Relaxed point defects in La15Ni8O32 (Cm)

Each is one defect in a periodic cell, named by the atoms that it adds and removes. Nearby atoms may have rearranged, and its site needn't be the most stable one. Unless it was free, the lattice is the bulk crystal's, which may come from another functional.

One interstitial F atom (FLa30Ni16O64, net moment 25 μB), relaxed in r2SCAN+U with the lattice free:
111
Lattice="0.0013 -10.8704 0.0043 -8.5573 -27.1722 -6.6896 12.0846 27.1769 -6.6293" pbc="T T T"
O 3.299 -8.433 -12.941
O 3.405 -2.466 -12.912
O 2.047 -10.975 -11.459
O 5.33 -0.043 -11.394
O 1.832 -5.466 -11.307
La 1.839 -13.606 -11.156
La 1.827 -8.084 -11.143
O 5.596 5.506 -11.09
O -0.227 -9.487 -10.691
O -0.441 -17.657 -10.516
O -0.389 -14.916 -10.536
O -0.394 -12.263 -10.484
La -2.499 -21.754 -9.954
La -2.534 -16.226 -9.983
La 7.77 10.857 -9.991
O 4.205 2.782 -9.889
La 7.787 5.466 -9.942
O 4.235 -2.664 -9.831
O -2.874 -24.508 -9.733
Ni 0.734 -10.871 -9.736
Ni 0.678 -5.433 -9.663
O 7.524 8.085 -9.614
La 3.935 -0.045 -9.467
O 7.58 2.73 -9.542
O -2.479 -19.368 -9.427
La 3.828 -5.436 -9.338
O 1.853 -9.502 -8.95
O 1.795 -6.869 -8.981
O 1.823 -3.999 -9.011
O 1.828 -12.241 -8.922
La -0.244 -13.654 -8.291
La -0.292 -8.121 -8.305
O 6.288 10.752 -8.154
O -0.765 -16.259 -8.147
O 9.424 10.942 -8.125
O -3.79 -21.84 -7.993
Ni 2.846 -8.138 -8.047
Ni 2.834 -2.73 -8.023
O 6.46 5.411 -8.014
O -3.745 -16.061 -7.916
O -0.565 -10.828 -7.943
O 9.7 16.366 -7.939
La -4.193 -24.45 -7.762
La -4.142 -19.029 -7.764
La 6.086 2.717 -7.75
La 6.09 8.199 -7.724
O -6.26 -28.529 -7.459
O -6.195 -31.175 -7.361
O -6.348 -25.811 -7.369
O 4.01 1.379 -7.384
O -6.29 -23.165 -7.289
O 4.06 -4.024 -7.306
O 4.046 4.016 -7.305
O 3.901 -1.375 -7.2
La -8.517 -27.194 -6.69
La 1.771 -10.841 -6.652
O -1.833 -13.591 -6.519
O 8.513 8.312 -6.468
Ni -5.312 -27.16 -6.424
Ni -5.341 -21.737 -6.386
O -1.76 -18.885 -6.43
O 1.456 -2.505 -6.366
Ni 4.995 5.425 -6.362
O 8.629 13.615 -6.38
O 1.499 -8.389 -6.335
Ni 4.942 0.02 -6.337
La -2.047 -16.287 -6.13
La -2.083 -10.911 -6.101
La 8.286 10.846 -6.056
La 8.233 16.28 -6.079
O -4.173 -20.384 -5.591
O -4.278 -17.692 -5.56
O 6.131 4.047 -5.573
O 6.17 12.217 -5.619
O -4.251 -23.098 -5.503
O 6.12 6.797 -5.538
O -4.376 -25.754 -5.449
O 5.959 9.476 -5.415
La -6.476 -30.003 -5.086
La -6.503 -24.339 -5.108
La 3.745 -2.965 -5.061
La 3.795 2.837 -5.047
O 0.288 -10.899 -4.761
O 3.47 0.423 -4.825
Ni -3.214 -19.021 -4.693
Ni -3.26 -13.583 -4.652
Ni 7.111 13.58 -4.672
O 0.098 -5.478 -4.579
Ni 7.088 8.137 -4.61
La 0.037 -13.678 -4.468
La 0.039 -8.062 -4.484
O 3.861 5.456 -4.436
O -2.177 -14.947 -3.936
O -2.131 -12.259 -3.887
O -2.099 -9.482 -3.914
O -2.213 -17.667 -3.843
O 2.131 -3.078 -3.411
O 2.339 2.795 -3.226
Ni -1.052 -10.873 -3.059
F 4.086 -1.432 -3.131
Ni -1.144 -5.438 -2.971
La 2.127 0.065 -2.865
La 1.974 -5.445 -2.69
O 0.038 -9.497 -2.254
O 0.041 -12.238 -2.233
O -0.063 -6.88 -2.248
O -0.103 -4.022 -2.2
La -2.086 -13.647 -1.667
La -2.08 -8.131 -1.664
Ni 1.052 -8.137 -1.355
Ni 1.077 -2.75 -1.375
